Relaxed surfaces of Sb2Se3 (Pnma)

Miller indices refer to the conventional cell with roughly a = 11.7 Å, b = 4.0 Å, c = 11.6 Å. A slab's termination, or an adsorbate's site, needn't be the most stable one. Unless it was free, the lattice is the bulk crystal's, which may come from another functional.

A (100) slab (8 Sb and 12 Se atoms), relaxed in r2SCAN+rVV10:
20
Lattice="3.9278 0 0 0 11.3697 0 0 0 24.9849" pbc="T T F"
Se 2.946 9.22 6.793
Se 0.982 6.186 7.646
Sb 0.982 10.892 7.704
Se 2.946 1.573 8.887
Sb 2.946 7.438 8.908
Sb 0.982 3.726 9.844
Se 0.982 9.891 10.073
Se 2.946 5.2 10.969
Sb 2.946 0.445 11.225
Se 0.982 2.275 12.058
Se 2.946 7.96 12.927
Sb 0.982 6.13 13.76
Se 0.982 10.885 14.016
Se 2.946 4.206 14.912
Sb 2.946 9.411 15.141
Sb 0.982 1.753 16.077
Se 0.982 7.258 16.098
Se 2.946 0.502 17.339
Sb 2.946 5.207 17.281
Se 0.982 3.536 18.192

A (301) slab (24 Sb and 36 Se atoms), relaxed in r2SCAN+rVV10 with the first 28 atoms held:
60
Lattice="3.9278 0 0 0 35.9916 0 0 0 27.6691" pbc="T T F"
Sb 0.982 12.39 11.656
Sb 2.946 25.961 11.709
Se 0.982 24.023 11.841
Sb 2.946 8.809 11.993
Sb 0.982 19.849 12.047
Se 2.946 4.635 12.199
Sb 0.982 2.697 12.331
Sb 2.946 16.268 12.385
Se 2.946 0.527 12.759
Sb 0.982 34.09 12.903
Se 2.946 13.267 13.221
Se 0.982 10.273 13.271
Se 2.946 32.444 13.619
Se 2.946 21.318 13.7
Se 0.982 18.115 13.969
Se 0.982 6.989 14.05
Se 0.982 26.166 14.448
Se 2.946 29.161 14.398
Sb 2.946 5.344 14.766
Se 0.982 2.915 14.91
Sb 2.946 0.745 15.338
Sb 0.982 23.165 15.285
Se 0.982 34.798 15.47
Sb 2.946 19.584 15.622
Sb 0.982 30.624 15.676
Se 2.946 15.41 15.828
Sb 0.982 13.472 15.96
Sb 2.946 27.043 16.014
Se 2.946 7.353 7.072
Se 0.982 3.984 7.478
Sb 0.982 8.853 8.385
Se 2.946 29.92 8.366
Sb 2.946 5.248 8.683
Sb 0.982 27.971 8.674
Se 2.946 25.791 9.115
Sb 0.982 23.297 9.29
Se 2.946 21.566 9.609
Se 2.946 10.473 9.985
Se 0.982 32.498 10.2
Se 0.982 7.261 10.379
Se 0.982 15.361 10.781
Se 2.946 18.374 10.761
Sb 2.946 30.815 10.876
Se 0.982 28.206 11.235
Se 2.946 11.228 16.434
Sb 0.982 8.618 16.793
Se 0.982 21.059 16.909
Se 2.946 24.072 16.889
Se 2.946 32.173 17.29
Se 2.946 6.935 17.469
Se 0.982 28.961 17.684
Se 0.982 17.868 18.061
Sb 2.946 16.136 18.379
Se 0.982 13.643 18.554
Sb 2.946 11.462 18.995
Sb 0.982 34.186 18.986
Se 0.982 9.513 19.303
Sb 2.946 30.58 19.285
Se 2.946 35.449 20.191
Se 0.982 32.081 20.597

A (201) slab (24 Sb and 36 Se atoms), relaxed in r2SCAN+rVV10 with the first 38 atoms held:
60
Lattice="3.9278 0 0 0 25.4764 0 0 0 32.136" pbc="T T F"
Sb 0.982 11.769 12.267
Sb 0.982 16.403 12.356
Se 2.946 14.193 12.47
Se 2.946 18.34 12.501
Se 0.982 3.706 12.667
Se 2.946 10.038 12.741
Sb 2.946 22.5 12.892
Se 2.946 6.678 13.044
Sb 0.982 0.617 13.068
Sb 2.946 4.352 14.342
Se 0.982 23.767 14.365
Sb 0.982 7.944 14.518
Se 2.946 1.262 14.742
Se 0.982 20.406 14.669
Se 0.982 12.105 14.909
Se 0.982 16.251 14.94
Sb 2.946 14.042 15.054
Sb 2.946 18.676 15.143
Se 0.982 5.954 16.173
Se 2.946 9.163 16.364
Sb 0.982 21.917 17.394
Sb 0.982 1.074 17.482
Se 2.946 3.012 17.628
Se 2.946 24.342 17.597
Se 0.982 13.854 17.794
Se 2.946 20.186 17.868
Sb 2.946 7.172 18.019
Sb 0.982 10.765 18.195
Se 2.946 16.826 18.171
Se 0.982 8.439 19.492
Sb 2.946 14.5 19.469
Sb 0.982 18.092 19.644
Se 0.982 5.078 19.796
Se 2.946 11.41 19.869
Se 0.982 22.253 20.036
Se 0.982 0.923 20.067
Sb 2.946 24.19 20.181
Sb 2.946 3.347 20.27
Sb 0.982 1.57 7.012
Sb 0.982 6.405 7.065
Se 2.946 8.366 7.107
Se 2.946 25.279 7.114
Se 2.946 4.162 7.155
Se 0.982 18.469 7.711
Se 2.946 21.826 7.853
Sb 2.946 19.499 9.121
Se 0.982 10.638 9.299
Sb 0.982 23.154 9.321
Se 0.982 1.99 9.59
Se 0.982 6.233 9.639
Sb 2.946 4.026 9.733
Sb 2.946 8.9 9.735
Se 0.982 21.267 11.084
Se 2.946 24.493 11.2
Se 0.982 16.143 21.381
Se 2.946 19.379 21.458
Sb 2.946 17.513 23.202
Sb 0.982 21.13 23.435
Se 0.982 18.804 24.712
Se 2.946 22.18 24.828

A (101) slab (16 Sb and 24 Se atoms), relaxed in r2SCAN+rVV10:
40
Lattice="3.9278 0 0 0 16.1629 0 0 0 31.6346" pbc="T T F"
Se 0.982 0.79 7.02
Se 2.946 3.919 8.249
Se 2.946 7.386 8.469
Sb 2.946 1.307 8.685
Sb 0.982 9.075 8.99
Se 2.946 11.438 10.029
Sb 0.982 4.739 10.059
Sb 0.982 13.556 10.709
Se 0.982 2.379 11.115
Se 2.946 15.334 11.542
Se 0.982 8.544 11.56
Se 2.946 5.418 12.262
Sb 2.946 10.383 12.395
Se 0.982 12.485 13.065
Sb 2.946 2.988 13.171
Sb 2.946 14.789 14.177
Se 0.982 0.409 14.318
Sb 0.982 6.275 14.684
Se 0.982 3.678 15.068
Se 0.982 9.428 15.127
Se 2.946 6.401 16.508
Se 2.946 12.151 16.567
Sb 2.946 9.554 16.951
Se 2.946 15.42 17.316
Sb 0.982 1.039 17.458
Sb 0.982 12.841 18.464
Se 2.946 3.344 18.57
Sb 0.982 5.446 19.24
Se 0.982 10.411 19.372
Se 0.982 0.495 20.093
Se 2.946 7.285 20.074
Se 2.946 13.45 20.52
Sb 2.946 2.273 20.925
Se 0.982 4.391 21.605
Sb 2.946 11.09 21.576
Sb 2.946 6.754 22.644
Sb 0.982 14.522 22.949
Se 0.982 8.443 23.166
Se 0.982 11.91 23.386
Se 2.946 15.038 24.614

A (201) slab (24 Sb and 36 Se atoms), relaxed in r2SCAN+rVV10:
60
Lattice="3.9278 0 0 0 25.4764 0 0 0 29.4695" pbc="T T F"
Se 2.946 25.146 6.897
Se 2.946 10.053 7.796
Sb 0.982 11.819 7.761
Se 2.946 14.318 8.017
Sb 0.982 16.552 7.959
Se 2.946 18.494 8.057
Se 0.982 3.923 8.195
Sb 2.946 23.155 8.391
Sb 0.982 1.01 8.756
Se 2.946 6.903 8.769
Sb 2.946 4.488 9.946
Se 0.982 23.992 10.044
Sb 0.982 8.106 10.294
Se 0.982 20.608 10.276
Se 0.982 12.077 10.372
Se 0.982 16.304 10.533
Se 2.946 1.444 10.582
Sb 2.946 14.086 10.59
Sb 2.946 18.877 10.735
Se 0.982 6.064 11.908
Se 2.946 9.302 12.295
Sb 0.982 21.935 13.184
Sb 0.982 1.15 13.416
Se 2.946 24.376 13.448
Se 0.982 13.829 13.496
Se 2.946 3.106 13.622
Se 2.946 20.155 13.559
Sb 2.946 7.214 13.842
Se 2.946 16.883 14.013
Sb 0.982 10.762 14.263
Sb 2.946 14.502 15.206
Se 0.982 8.381 15.457
Sb 0.982 18.05 15.628
Se 0.982 22.158 15.848
Se 0.982 5.11 15.911
Se 0.982 0.888 16.021
Se 2.946 11.436 15.974
Sb 2.946 24.115 16.053
Sb 2.946 3.33 16.286
Se 0.982 15.962 17.174
Se 2.946 19.201 17.562
Sb 0.982 6.388 18.735
Se 2.946 8.96 18.937
Sb 0.982 11.179 18.879
Se 0.982 23.821 18.888
Se 2.946 13.188 19.097
Se 2.946 4.657 19.193
Sb 2.946 17.158 19.176
Se 2.946 1.272 19.426
Sb 0.982 20.777 19.523
Se 0.982 18.361 20.701
Sb 2.946 24.254 20.714
Sb 0.982 2.11 21.078
Se 2.946 21.342 21.274
Se 0.982 6.771 21.412
Sb 2.946 8.712 21.511
Se 0.982 10.946 21.453
Sb 2.946 13.445 21.709
Se 0.982 15.211 21.674
Se 0.982 0.119 22.573

A (100) slab (16 Sb and 24 Se atoms), relaxed in r2SCAN+rVV10 with the first 22 atoms held:
40
Lattice="3.9278 0 0 0 11.3697 0 0 0 36.4726" pbc="T T F"
Se 0.982 2.24 12.101
Se 2.946 7.925 12.884
Sb 0.982 6.13 13.628
Se 0.982 10.747 13.887
Se 2.946 4.21 14.726
Sb 2.946 9.416 15.091
Sb 0.982 1.954 15.638
Se 0.982 7.16 16.003
Se 2.946 0.623 16.841
Sb 2.946 5.24 17.101
Se 0.982 3.445 17.845
Se 2.946 9.13 18.628
Sb 0.982 10.925 19.372
Se 0.982 6.308 19.631
Se 2.946 1.475 20.47
Sb 2.946 7.639 20.835
Sb 0.982 3.731 21.382
Se 0.982 9.895 21.747
Se 2.946 5.062 22.585
Sb 2.946 0.445 22.845
Se 0.982 2.24 23.589
Se 2.946 7.925 24.372
Se 2.946 9.179 6.792
Se 0.982 6.127 7.643
Sb 0.982 10.851 7.705
Se 2.946 1.521 8.887
Sb 2.946 7.383 8.9
Sb 0.982 3.667 9.852
Se 0.982 9.856 10.078
Se 2.946 5.152 10.939
Sb 2.946 0.395 11.227
Sb 0.982 6.08 25.245
Se 0.982 10.837 25.534
Se 2.946 4.171 26.395
Sb 2.946 9.351 26.62
Sb 0.982 1.699 27.573
Se 0.982 7.206 27.585
Se 2.946 0.442 28.829
Sb 2.946 5.166 28.768
Se 0.982 3.494 29.68
